Relaxed surfaces of Al9Ir9Ba2 (P4/nmm)

Miller indices refer to the conventional cell with roughly a = 4.2 Å, c = 39.7 Å. A slab's termination, or an adsorbate's site, needn't be the most stable one. Unless it was free, the lattice is the bulk crystal's, which may come from another functional.

A (001) slab (18 Al, 4 Ba and 18 Ir atoms, net moment 0.1 μB), relaxed in r2SCAN+rVV10 with the first 34 atoms held:
40
Lattice="4.1955 0 0 0 4.1955 0 0 0 52.2743" pbc="T T F"
Ba 3.147 3.147 14.476
Ir 1.049 1.049 15.935
Al 3.147 1.049 17.309
Al 1.049 3.147 17.309
Ir 1.049 1.049 18.917
Ir 3.147 3.147 18.871
Al 3.147 1.049 20.365
Al 1.049 3.147 20.365
Ir 1.049 1.049 21.916
Ir 3.147 3.147 21.926
Al 3.147 1.049 23.399
Al 1.049 3.147 23.399
Ir 1.049 1.049 24.92
Ir 3.147 3.147 24.928
Al 3.147 1.049 26.416
Al 1.049 3.147 26.416
Ir 1.049 1.049 27.923
Ir 3.147 3.147 27.926
Al 3.147 1.049 29.425
Al 1.049 3.147 29.425
Ir 1.049 1.049 30.924
Ir 3.147 3.147 30.928
Al 3.147 1.049 32.435
Al 1.049 3.147 32.435
Ir 1.049 1.049 33.923
Ir 3.147 3.147 33.931
Al 3.147 1.049 35.452
Al 1.049 3.147 35.452
Ir 1.049 1.049 36.925
Ir 3.147 3.147 36.935
Al 3.147 1.049 38.486
Al 1.049 3.147 38.486
Ir 3.147 3.147 39.934
Ir 1.049 1.049 39.98
Ba 3.147 3.147 7.892
Ba 1.049 1.049 11.12
Al 3.147 1.049 41.547
Al 1.049 3.147 41.547
Ir 3.147 3.147 42.915
Ba 1.049 1.049 44.405

A (102) slab (54 Al, 12 Ba and 54 Ir atoms, net moment 1.1 μB), relaxed in r2SCAN+rVV10 with the first 70 atoms held:
120
Lattice="4.1955 0 0 0 40.7037 0 0 0 31.6256" pbc="T T F"
Al 1.049 25.604 12.289
Ba 1.049 15.965 12.402
Ir 1.049 36.426 12.425
Al 1.049 6.487 12.549
Ir 3.147 27.177 12.62
Al 3.147 37.893 12.734
Ir 3.147 7.949 12.857
Al 1.049 28.594 12.919
Ir 1.049 39.363 13.043
Al 1.049 9.478 13.179
Ir 3.147 30.112 13.238
Al 3.147 0.134 13.354
Al 1.049 31.563 13.544
Ir 1.049 1.598 13.663
Ba 3.147 12.249 13.763
Ba 1.049 22.4 13.757
Ir 3.147 33.052 13.858
Al 3.147 3.086 13.976
Al 1.049 34.516 14.166
Ir 1.049 4.537 14.282
Al 3.147 25.172 14.341
Ir 3.147 35.99 14.477
Al 3.147 6.055 14.602
Ir 1.049 26.7 14.663
Al 1.049 37.46 14.786
Ir 1.049 7.472 14.9
Al 3.147 28.162 14.971
Ba 3.147 18.684 15.118
Ir 3.147 38.927 15.095
Al 3.147 9.045 15.232
Ir 1.049 29.689 15.293
Al 1.049 40.405 15.407
Ir 1.049 10.39 15.515
Al 3.147 31.131 15.597
Ir 3.147 1.158 15.714
Ir 1.049 32.627 15.912
Al 1.049 2.654 16.029
Ir 3.147 23.395 16.111
Al 3.147 34.083 16.219
Ir 3.147 4.095 16.332
Al 1.049 24.739 16.394
Ba 1.049 15.1 16.507
Ir 1.049 35.561 16.53
Al 1.049 5.622 16.654
Ir 3.147 26.312 16.725
Al 3.147 37.028 16.839
Ir 3.147 7.084 16.962
Al 1.049 27.73 17.024
Ir 1.049 38.498 17.149
Al 1.049 8.613 17.284
Ir 3.147 29.247 17.344
Al 3.147 39.973 17.46
Al 1.049 30.698 17.65
Ir 1.049 0.733 17.768
Ba 3.147 11.385 17.868
Ba 1.049 21.535 17.863
Ir 3.147 32.187 17.963
Al 3.147 2.221 18.081
Al 1.049 33.651 18.271
Ir 1.049 3.672 18.387
Al 3.147 24.307 18.447
Ir 3.147 35.125 18.582
Al 3.147 5.19 18.707
Ir 1.049 25.835 18.769
Al 1.049 36.595 18.892
Ir 1.049 6.607 19.005
Al 3.147 27.297 19.077
Ba 3.147 17.82 19.224
Ir 3.147 38.062 19.201
Al 3.147 8.18 19.337
Ir 3.147 25.616 7.91
Al 1.049 26.912 8.137
Ir 3.147 28.268 8.651
Al 1.049 29.729 8.693
Ir 3.147 31.082 9.231
Ba 1.049 23.652 9.289
Al 1.049 32.562 9.284
Ir 3.147 33.951 9.824
Al 1.049 35.45 9.898
Al 3.147 26.177 10.246
Ir 3.147 36.882 10.443
Al 1.049 38.394 10.533
Ir 1.049 27.642 10.624
Ba 3.147 19.981 10.944
Al 3.147 29.154 10.893
Al 1.049 0.629 11.138
Ir 3.147 39.81 11.078
Ir 1.049 30.595 11.246
Al 3.147 32.071 11.471
Ir 3.147 2.034 11.694
Al 1.049 3.541 11.755
Ir 1.049 33.508 11.854
Ir 3.147 24.27 11.956
Al 3.147 34.987 12.064
Ir 3.147 4.951 12.319
Ir 1.049 28.833 19.307
Al 1.049 39.502 19.561
Ir 1.049 9.515 19.67
Ir 3.147 0.276 19.772
Al 3.147 30.243 19.871
Ir 1.049 31.751 19.932
Al 1.049 1.714 20.154
Ir 3.147 3.19 20.379
Al 3.147 33.156 20.487
Ir 1.049 34.679 20.547
Al 1.049 4.631 20.732
Ba 1.049 13.804 20.681
Ir 3.147 6.143 21.002
Al 3.147 36.095 21.093
Ir 1.049 37.606 21.183
Al 1.049 7.607 21.38
Al 3.147 39.038 21.727
Ir 1.049 40.537 21.801
Al 3.147 1.223 22.341
Ba 3.147 10.133 22.336
Ir 1.049 2.703 22.394
Al 3.147 4.056 22.933
Ir 1.049 5.516 22.974
Al 3.147 6.873 23.489
Ir 1.049 8.168 23.716

A (103) slab (54 Al, 12 Ba and 54 Ir atoms, net moment 1 μB), relaxed in r2SCAN+rVV10 with the first 45 atoms held:
120
Lattice="4.1955 0 0 0 41.7708 0 0 0 27.6604" pbc="T T F"
Al 1.049 28.391 11.675
Ir 3.147 0.812 11.759
Ba 1.049 22.144 11.9
Ir 1.049 36.233 11.953
Al 3.147 8.709 12.055
Ir 3.147 29.87 12.142
Al 1.049 2.27 12.22
Al 3.147 37.662 12.404
Ir 1.049 10.019 12.469
Al 1.049 31.284 12.589
Ir 3.147 3.674 12.664
Al 3.147 24.845 12.754
Ba 3.147 18.312 12.89
Ir 1.049 39.095 12.857
Ir 3.147 32.734 13.047
Al 1.049 5.163 13.134
Ir 1.049 26.334 13.225
Al 3.147 40.532 13.311
Al 1.049 34.161 13.498
Ir 3.147 6.587 13.585
Al 3.147 27.759 13.675
Ir 1.049 0.187 13.762
Ba 1.049 14.609 13.919
Ir 3.147 35.597 13.952
Al 1.049 8.077 14.055
Ir 1.049 29.247 14.145
Al 3.147 1.638 14.22
Ir 3.147 22.902 14.34
Al 1.049 37.03 14.405
Al 3.147 30.652 14.589
Ir 1.049 3.052 14.667
Al 1.049 24.213 14.754
Ba 3.147 10.778 14.909
Ir 3.147 38.459 14.856
Ir 1.049 32.109 15.05
Al 3.147 4.531 15.135
Ir 3.147 25.746 15.239
Al 1.049 39.9 15.311
Al 3.147 33.528 15.498
Ir 1.049 5.912 15.571
Al 1.049 27.127 15.675
Ir 3.147 41.319 15.76
Ba 1.049 20.88 15.901
Ir 1.049 34.969 15.953
Al 3.147 7.445 16.055
Ba 1.049 23.811 7.85
Ir 1.049 37.713 8.115
Al 1.049 3.599 8.319
Al 3.147 9.823 8.339
Ir 3.147 31.327 8.306
Al 3.147 39.038 8.349
Al 1.049 32.627 8.529
Ir 1.049 11.094 8.605
Ba 3.147 19.856 8.725
Ir 3.147 4.98 8.812
Al 3.147 26.377 8.844
Al 1.049 6.477 8.974
Ir 1.049 40.446 8.966
Al 3.147 0.127 9.12
Ir 3.147 34.046 9.135
Ir 1.049 27.668 9.329
Al 1.049 35.494 9.33
Al 3.147 29.138 9.542
Ba 1.049 15.923 9.592
Ir 3.147 7.766 9.659
Ir 1.049 1.462 9.771
Al 1.049 9.183 10.029
Ir 3.147 36.874 9.967
Al 3.147 2.845 10.06
Ir 1.049 30.501 10.172
Ir 3.147 24.259 10.253
Al 1.049 38.328 10.414
Al 3.147 31.96 10.607
Ir 1.049 4.305 10.741
Ba 3.147 12.017 10.831
Al 1.049 25.56 10.754
Ir 3.147 39.755 10.896
Ir 1.049 33.404 11.087
Al 3.147 5.733 11.164
Ir 3.147 27.032 11.301
Al 1.049 41.184 11.306
Al 3.147 34.83 11.471
Ir 1.049 7.149 11.62
Ir 3.147 28.611 16.109
Al 1.049 0.953 16.248
Al 3.147 36.37 16.409
Ir 3.147 2.37 16.631
Ir 1.049 8.725 16.61
Al 1.049 30.031 16.582
Al 3.147 23.615 16.706
Ir 1.049 37.795 16.819
Ir 3.147 31.47 16.98
Al 1.049 3.8 17.099
Ir 1.049 25.095 17.135
Ba 3.147 17.046 17.246
Al 3.147 39.224 17.3
Ir 3.147 5.291 17.525
Al 1.049 32.934 17.685
Ir 1.049 40.676 17.748
Al 3.147 26.605 17.797
Ir 3.147 34.318 17.943
Al 1.049 6.594 17.994
Ba 1.049 12.817 18.035
Ir 1.049 27.981 18.11
Ir 3.147 21.754 18.214
Al 3.147 0.29 18.381
Ir 1.049 1.733 18.591
Al 1.049 35.649 18.594
Al 1.049 22.991 18.686
Ir 3.147 37.103 18.749
Al 3.147 29.284 18.778
Ir 1.049 30.771 18.916
Ba 3.147 8.943 19.111
Ir 3.147 24.5 19.068
Al 3.147 3.19 19.182
Ir 1.049 4.551 19.362
Al 3.147 32.186 19.396
Al 1.049 38.519 19.362
Al 1.049 25.896 19.547
Ir 3.147 39.847 19.596
